Relaxed crystal structures

KHf2Zr2N5 (R-3m), relaxed in PBEsol:
{"group": "R-3m", "cell": {"a": 3.234, "c": 42.665}, "sites": [["K", "3a", 0, 0, 0], ["Hf", "6c", 0, 0, 0.4056], ["Zr", "6c", 0, 0, 0.1963], ["N", "6c", 0, 0, 0.2839], ["N", "6c", 0, 0, 0.1051], ["N", "3b", 0, 0, 0.5]]}

CsTh2Zr3N6 (P-3m1), relaxed in r2SCAN+rVV10:
{"group": "P-3m1", "cell": {"a": 3.382, "c": 18.605}, "sites": [["Cs", "1a", 0, 0, 0], ["Zr", "2d", "1/3", "2/3", 0.8172], ["Zr", "1b", 0, 0, 0.5], ["Th", "2d", "1/3", "2/3", 0.3447], ["N", "2d", "1/3", "2/3", 0.1328], ["N", "2c", 0, 0, 0.2587], ["N", "2d", "1/3", "2/3", 0.5656]]}

CsRbHf4Zr4N10 (P2/m), relaxed in r2SCAN+rVV10:
{"group": "P2/m", "cell": {"a": 5.647, "b": 3.263, "c": 14.903, "beta": 97.29}, "sites": [["Rb", "1a", 0, 0, 0], ["Cs", "1e", 0.5, 0.5, 0], ["Hf", "2m", 0.4071, 0, 0.2264], ["Hf", "2n", 0.9079, 0.5, 0.2261], ["Zr", "2m", 0.8043, 0, 0.4141], ["Zr", "2n", 0.3045, 0.5, 0.4142], ["N", "2m", 0.7201, 0, 0.162], ["N", "2n", 0.2186, 0.5, 0.161], ["N", "2m", 0.1068, 0, 0.3217], ["N", "2n", 0.606, 0.5, 0.3216], ["N", "1g", 0.5, 0, 0.5], ["N", "1f", 0, 0.5, 0.5]]}

CsRbHf4Zr4N10 (Pmma), relaxed in r2SCAN+rVV10:
{"group": "Pmma", "cell": {"a": 29.91, "b": 3.257, "c": 5.634}, "sites": [["Rb", "2a", 0, 0, 0], ["Cs", "2d", 0, 0.5, 0.5], ["Hf", "4i", 0.112, 0, 0.3316], ["Hf", "4j", 0.1118, 0.5, 0.8323], ["Zr", "4i", 0.2034, 0, 0.6656], ["Zr", "4j", 0.2035, 0.5, 0.1657], ["N", "4i", 0.08, 0, 0.6659], ["N", "4j", 0.0795, 0.5, 0.1649], ["N", "4i", 0.1596, 0, -0.0013], ["N", "4j", 0.1596, 0.5, 0.4988], ["N", "2e", 0.25, 0, 0.3323], ["N", "2f", 0.25, 0.5, 0.8323]]}

CsRbHf4Zr4N10 (Pmc21), relaxed in r2SCAN+rVV10:
{"group": "Pmc2_1", "cell": {"a": 3.254, "b": 5.631, "c": 29.713}, "sites": [["Rb", "2a", 0, 0.6664, -0.0019], ["Cs", "2b", 0.5, 0.1663, -0.0014], ["Hf", "2a", 0, 0.3359, 0.1122], ["Hf", "2b", 0.5, 0.835, 0.1121], ["Hf", "2a", 0, 0.0025, 0.3866], ["Hf", "2b", 0.5, 0.5017, 0.3868], ["Zr", "2a", 0, 0.0019, 0.2065], ["Zr", "2b", 0.5, 0.5017, 0.2066], ["Zr", "2a", 0, 0.6686, 0.2928], ["Zr", "2b", 0.5, 0.1686, 0.2928], ["N", "2a", 0, 0.0014, 0.0806], ["N", "2b", 0.5, 0.5024, 0.0801], ["N", "2a", 0, 0.6682, 0.1603], ["N", "2b", 0.5, 0.169, 0.1603], ["N", "2a", 0, 0.3352, 0.246], ["N", "2b", 0.5, 0.8352, 0.246], ["N", "2a", 0, 0.3349, 0.3399], ["N", "2b", 0.5, 0.8357, 0.34], ["N", "2a", 0, 0.668, 0.4195], ["N", "2b", 0.5, 0.1692, 0.42]]}
